Relaxed structures: R-3m Sb2Te2Se(0001) on I4/mmm Tb2O2Te(101)

8 cells of Sb2Te2Se(0001) on 5 of Tb2O2Te(101), with [1-210] along [1-3-1]; the film is strained by +4.5% and +0.0% in the plane and −2.3% along its normal. The learned potential PET-MAD placed the film on the substrate, for up to three pairs of terminations. DFT then relaxed up to 6 Å on each side of the interface, with the rest of the substrate held and the rest of the film rigid, and the same atoms of each slab alone.

The interface (60 O, 48 Sb, 24 Se, 60 Tb and 78 Te atoms), relaxed in r2SCAN+rVV10:
270
Lattice="-5.8756 -6.5192 0 13.7098 -6.5192 0 0 0 64" pbc="T T F"
Tb 7.835 -11.465 6.832
O 5.876 -10.513 6.837
O 9.793 -10.513 6.837
Tb -1.958 -4.946 6.832
Tb 1.96 -4.946 6.832
Tb 5.877 -4.945 6.832
Tb 9.794 -4.945 6.832
O 0 -3.994 6.837
O 3.917 -3.994 6.837
O 7.835 -3.994 6.837
Te -3.92 -7.28 7.802
Te -0.003 -7.28 7.802
Te 3.914 -7.28 7.802
Te 7.831 -7.28 7.802
Te 11.748 -7.28 7.802
O 3.917 -10.755 8.803
O 7.834 -10.755 8.803
O -1.958 -4.236 8.803
O 1.959 -4.236 8.803
O 5.876 -4.236 8.803
Tb 1.958 -9.713 8.993
Tb 5.876 -9.713 8.993
Tb 9.793 -9.713 8.993
Tb 0 -3.194 8.993
Tb 3.917 -3.194 8.993
Tb 7.834 -12.387 10.339
Tb -1.959 -5.868 10.339
Tb 1.959 -5.868 10.339
Tb 5.876 -5.868 10.339
Tb 9.793 -5.868 10.339
O 5.876 -11.3 10.611
O -3.917 -4.78 10.611
O 0.001 -4.78 10.611
O 3.918 -4.78 10.611
O 7.835 -4.78 10.611
Te 0 -8.331 11.535
Te 3.917 -8.331 11.535
Te 7.834 -8.331 11.535
Te 11.751 -8.331 11.535
Te 1.958 -1.812 11.535
O 7.834 -11.885 12.469
O -1.959 -5.366 12.469
O 1.959 -5.366 12.469
O 5.876 -5.366 12.469
O 9.793 -5.366 12.469
Tb 5.876 -10.839 12.798
Tb 9.793 -10.839 12.798
Tb 0 -4.32 12.798
Tb 3.917 -4.32 12.798
Tb 7.834 -4.32 12.798
Tb -1.958 -7 14.008
Tb 1.959 -7 14.008
Tb 5.876 -7 14.008
Tb 9.793 -7 14.008
Tb 0 -0.481 14.008
O -3.917 -5.954 14.337
O 0 -5.954 14.337
O 3.917 -5.954 14.337
O 7.834 -5.954 14.337
O 11.751 -5.954 14.337
Te 3.917 -9.508 15.271
Te 7.834 -9.508 15.271
Te -1.958 -2.989 15.271
Te 1.958 -2.989 15.271
Te 5.876 -2.989 15.271
O -1.959 -6.543 16.205
O 1.958 -6.543 16.205
O 5.876 -6.543 16.205
O 9.793 -6.542 16.205
O 0 -0.023 16.205
Tb 5.876 -12.016 16.534
Tb -3.917 -5.497 16.534
Tb 0 -5.497 16.534
Tb 3.917 -5.497 16.534
Tb 7.834 -5.497 16.534
Tb -1.959 -8.177 17.744
Tb 1.958 -8.177 17.744
Tb 5.876 -8.177 17.744
Tb 9.793 -8.177 17.744
Tb 0 -1.657 17.744
O -3.917 -7.131 18.073
O 0 -7.131 18.073
O 3.917 -7.131 18.073
O 7.834 -7.131 18.073
O 11.751 -7.131 18.073
Te 3.917 -10.685 19.007
Te 7.834 -10.685 19.007
Te -1.958 -4.166 19.007
Te 1.958 -4.166 19.007
Te 5.876 -4.166 19.007
O -1.958 -7.719 19.941
O 1.958 -7.719 19.941
O 5.876 -7.719 19.941
O 9.793 -7.719 19.941
O 0 -1.2 19.941
Tb -3.917 -6.674 20.27
Tb 0 -6.674 20.27
Tb 3.917 -6.674 20.27
Tb 7.834 -6.674 20.27
Tb 11.751 -6.674 20.27
Tb 1.958 -9.354 21.48
Tb 5.876 -9.354 21.48
Tb 9.793 -9.353 21.48
Tb 0 -2.834 21.48
Tb 3.917 -2.834 21.48
O 0 -8.308 21.809
O 3.917 -8.308 21.809
O 7.834 -8.308 21.809
O 11.751 -8.308 21.809
O 1.958 -1.789 21.809
Te 7.836 -11.855 22.733
Te -1.956 -5.333 22.749
Te 9.797 -5.336 22.739
Te 1.963 -5.33 22.757
Te 5.881 -5.332 22.751
O 1.951 -8.884 23.673
O 5.874 -8.882 23.669
O 9.799 -8.889 23.675
O 0.005 -2.375 23.683
O 3.913 -2.372 23.683
Tb -0.006 -7.805 23.978
Tb 3.912 -7.804 23.968
Tb 7.836 -7.808 23.965
Tb 11.757 -7.81 23.972
Tb 1.958 -1.289 23.983
Tb 5.873 -10.487 25.3
Tb 9.799 -10.478 25.325
Tb 7.826 -3.961 25.31
Tb 3.91 -3.945 25.346
Tb 0.007 -3.943 25.357
O 3.91 -9.442 25.477
O 7.831 -9.443 25.479
O -1.955 -2.903 25.52
O 5.872 -2.904 25.516
O 1.961 -2.885 25.551
Te 7.816 -12.922 26.495
Te -1.965 -6.408 26.536
Te 1.948 -6.412 26.538
Te 5.857 -6.407 26.53
Te 9.768 -6.405 26.502
O 1.967 -9.76 27.438
O 5.871 -9.75 27.415
O 9.786 -9.717 27.423
Tb 3.921 -8.786 27.524
Tb 7.819 -8.763 27.514
O -0.001 -3.185 27.458
O 3.927 -3.217 27.466
Tb 0.015 -8.797 27.577
Tb 1.961 -2.251 27.614
Tb -1.975 -2.227 27.554
Te -4.472 -6.623 30.391
Te 10.966 -5.741 30.433
Te -0.321 -7.372 30.527
Te 6.803 -4.909 30.454
Te 2.631 -4.134 30.481
Te -1.533 -3.334 30.589
Te 8.015 -9.003 30.684
Te 3.847 -8.173 30.665
Sb 12.798 -7.347 32.116
Sb 3.182 -1.676 32.131
Sb 1.446 -9.034 32.221
Sb 8.668 -6.49 32.196
Sb 9.927 -10.614 32.328
Sb 5.666 -9.866 32.298
Sb 4.576 -5.678 32.275
Sb 0.441 -4.871 32.311
Se 10.404 -8.272 33.902
Se 6.25 -7.391 33.924
Se 2.102 -6.575 33.939
Se -2.069 -5.799 33.947
Se 5.034 -3.357 33.943
Se 0.87 -2.561 33.914
Se 7.486 -11.511 33.951
Se 3.325 -10.681 33.954
Sb 8.088 -9.078 35.703
Sb 3.926 -8.263 35.703
Sb -0.236 -7.449 35.703
Sb -4.398 -6.634 35.703
Sb 11.026 -5.819 35.703
Sb 6.864 -5.004 35.703
Sb 2.702 -4.189 35.703
Sb -1.46 -3.374 35.703
Te 9.902 -10.726 37.395
Te 5.74 -9.911 37.395
Te 1.579 -9.096 37.395
Te 12.84 -7.466 37.395
Te 8.678 -6.651 37.395
Te 4.516 -5.836 37.395
Te 0.354 -5.021 37.395
Te 3.292 -1.762 37.395
Te 7.49 -11.487 40.441
Te 3.329 -10.672 40.441
Te 10.428 -8.227 40.441
Te 6.266 -7.413 40.441
Te 2.104 -6.598 40.441
Te -2.057 -5.783 40.441
Te 5.042 -3.338 40.441
Te 0.88 -2.523 40.441
Sb 8.078 -9.061 42.133
Sb 3.916 -8.246 42.133
Sb -0.246 -7.431 42.133
Sb -4.408 -6.617 42.133
Sb 11.016 -5.802 42.133
Sb 6.854 -4.987 42.133
Sb 2.692 -4.172 42.133
Sb -1.47 -3.357 42.133
Se 9.881 -10.698 43.873
Se 5.719 -9.884 43.873
Se 1.557 -9.069 43.873
Se 12.819 -7.439 43.873
Se 8.657 -6.624 43.873
Se 4.495 -5.809 43.873
Se 0.333 -4.994 43.873
Se 3.271 -1.735 43.873
Sb 7.517 -11.523 45.614
Sb 3.355 -10.708 45.614
Sb 10.455 -8.263 45.614
Sb 6.293 -7.449 45.614
Sb 2.131 -6.634 45.614
Sb -2.031 -5.819 45.614
Sb 5.069 -3.374 45.614
Sb 0.907 -2.559 45.614
Te 8.107 -9.096 47.305
Te 3.945 -8.281 47.305
Te -0.217 -7.466 47.305
Te -4.379 -6.651 47.305
Te 11.045 -5.836 47.305
Te 6.883 -5.021 47.305
Te 2.721 -4.206 47.305
Te -1.441 -3.392 47.305
Te 9.857 -10.672 50.352
Te 5.695 -9.857 50.352
Te 1.533 -9.042 50.352
Te 12.795 -7.413 50.352
Te 8.633 -6.598 50.352
Te 4.471 -5.783 50.352
Te 0.309 -4.968 50.352
Te 3.247 -1.708 50.352
Sb 7.507 -11.506 52.043
Sb 3.345 -10.691 52.043
Sb 10.445 -8.246 52.043
Sb 6.283 -7.431 52.043
Sb 2.121 -6.617 52.043
Sb -2.041 -5.802 52.043
Sb 5.059 -3.357 52.043
Sb 0.897 -2.542 52.043
Se 8.119 -9.099 53.792
Se 3.957 -8.284 53.792
Se -0.205 -7.469 53.792
Se -4.367 -6.654 53.792
Se 11.057 -5.839 53.792
Se 6.895 -5.024 53.792
Se 2.733 -4.21 53.792
Se -1.429 -3.395 53.792
Sb 5.762 -9.939 55.546
Sb 1.6 -9.124 55.546
Sb 8.7 -6.679 55.546
Sb 4.538 -5.864 55.546
Sb 0.376 -5.05 55.546
Sb -3.786 -4.235 55.546
Sb 3.314 -1.79 55.546
Sb -0.848 -0.975 55.546
Te 7.59 -11.598 57.225
Te 3.428 -10.783 57.225
Te 10.528 -8.339 57.225
Te 6.366 -7.524 57.225
Te 2.204 -6.709 57.225
Te -1.958 -5.894 57.225
Te 5.142 -3.449 57.225
Te 0.98 -2.634 57.225

The strained slab of R-3m Sb2Te2Se(0001) alone (48 Sb, 24 Se and 48 Te atoms), relaxed in r2SCAN+rVV10:
120
Lattice="-5.8756 -6.5192 0 13.7098 -6.5192 0 0 0 40.32" pbc="T T F"
Te 8.024 -9.005 6.81
Te 3.863 -8.19 6.81
Te -0.299 -7.375 6.812
Te -4.462 -6.56 6.811
Te 10.962 -5.745 6.811
Te 6.801 -4.931 6.811
Te 2.639 -4.115 6.812
Te -1.524 -3.3 6.812
Sb 9.836 -10.655 8.502
Sb 5.675 -9.84 8.501
Sb 1.513 -9.027 8.501
Sb 12.774 -7.395 8.501
Sb 8.613 -6.581 8.501
Sb 4.451 -5.767 8.501
Sb 0.288 -4.951 8.502
Sb 3.226 -1.692 8.501
Se 7.5 -11.501 10.244
Se 3.338 -10.687 10.244
Se 10.438 -8.243 10.244
Se 6.276 -7.427 10.244
Se 2.114 -6.612 10.243
Se -2.048 -5.797 10.244
Se 5.052 -3.352 10.244
Se 0.89 -2.538 10.244
Sb 8.097 -9.091 11.993
Sb 3.936 -8.276 11.993
Sb -0.226 -7.461 11.993
Sb -4.388 -6.646 11.993
Sb 11.035 -5.831 11.993
Sb 6.873 -5.016 11.993
Sb 2.711 -4.201 11.993
Sb -1.451 -3.386 11.993
Te 5.75 -9.923 13.685
Te 1.588 -9.108 13.685
Te 8.688 -6.663 13.685
Te 4.526 -5.849 13.685
Te 0.364 -5.034 13.685
Te -3.798 -4.219 13.685
Te 3.302 -1.774 13.685
Te -0.86 -0.959 13.685
Te 7.5 -11.499 16.731
Te 3.338 -10.685 16.731
Te 10.438 -8.24 16.731
Te 6.276 -7.425 16.731
Te 2.114 -6.61 16.731
Te -2.048 -5.795 16.731
Te 5.052 -3.351 16.731
Te 0.89 -2.536 16.731
Sb 8.087 -9.074 18.422
Sb 3.925 -8.259 18.422
Sb -0.236 -7.444 18.422
Sb -4.398 -6.629 18.422
Sb 11.025 -5.814 18.422
Sb 6.863 -4.999 18.422
Sb 2.701 -4.184 18.422
Sb -1.46 -3.369 18.422
Se 9.89 -10.711 20.163
Se 5.728 -9.896 20.163
Se 1.566 -9.081 20.163
Se 12.828 -7.451 20.163
Se 8.666 -6.636 20.163
Se 4.504 -5.821 20.163
Se 0.342 -5.007 20.163
Se 3.28 -1.747 20.163
Sb 7.526 -11.535 21.904
Sb 3.364 -10.72 21.904
Sb 10.464 -8.276 21.904
Sb 6.302 -7.461 21.904
Sb 2.14 -6.646 21.904
Sb -2.022 -5.831 21.904
Sb 5.078 -3.386 21.904
Sb 0.916 -2.571 21.904
Te 8.116 -9.108 23.595
Te 3.954 -8.293 23.595
Te -0.207 -7.478 23.595
Te -4.369 -6.663 23.595
Te 11.054 -5.849 23.595
Te 6.892 -5.034 23.595
Te 2.73 -4.219 23.595
Te -1.431 -3.404 23.595
Te 9.866 -10.685 26.641
Te 5.704 -9.87 26.641
Te 1.542 -9.055 26.641
Te 12.804 -7.425 26.641
Te 8.642 -6.61 26.641
Te 4.48 -5.795 26.641
Te 0.318 -4.98 26.641
Te 3.256 -1.721 26.641
Sb 7.516 -11.518 28.333
Sb 3.354 -10.704 28.333
Sb 10.454 -8.259 28.333
Sb 6.292 -7.444 28.333
Sb 2.13 -6.629 28.333
Sb -2.032 -5.814 28.333
Sb 5.068 -3.369 28.333
Sb 0.906 -2.554 28.333
Se 8.128 -9.111 30.082
Se 3.966 -8.296 30.082
Se -0.195 -7.481 30.082
Se -4.357 -6.667 30.082
Se 11.066 -5.852 30.082
Se 6.904 -5.037 30.082
Se 2.742 -4.222 30.082
Se -1.419 -3.407 30.082
Sb 5.771 -9.951 31.836
Sb 1.609 -9.136 31.836
Sb 8.709 -6.692 31.836
Sb 4.547 -5.877 31.836
Sb 0.385 -5.062 31.836
Sb -3.777 -4.247 31.836
Sb 3.323 -1.802 31.836
Sb -0.839 -0.987 31.836
Te 7.6 -11.611 33.515
Te 3.438 -10.796 33.515
Te 10.537 -8.351 33.515
Te 6.375 -7.536 33.515
Te 2.214 -6.721 33.515
Te -1.948 -5.906 33.515
Te 5.151 -3.462 33.515
Te 0.99 -2.647 33.515
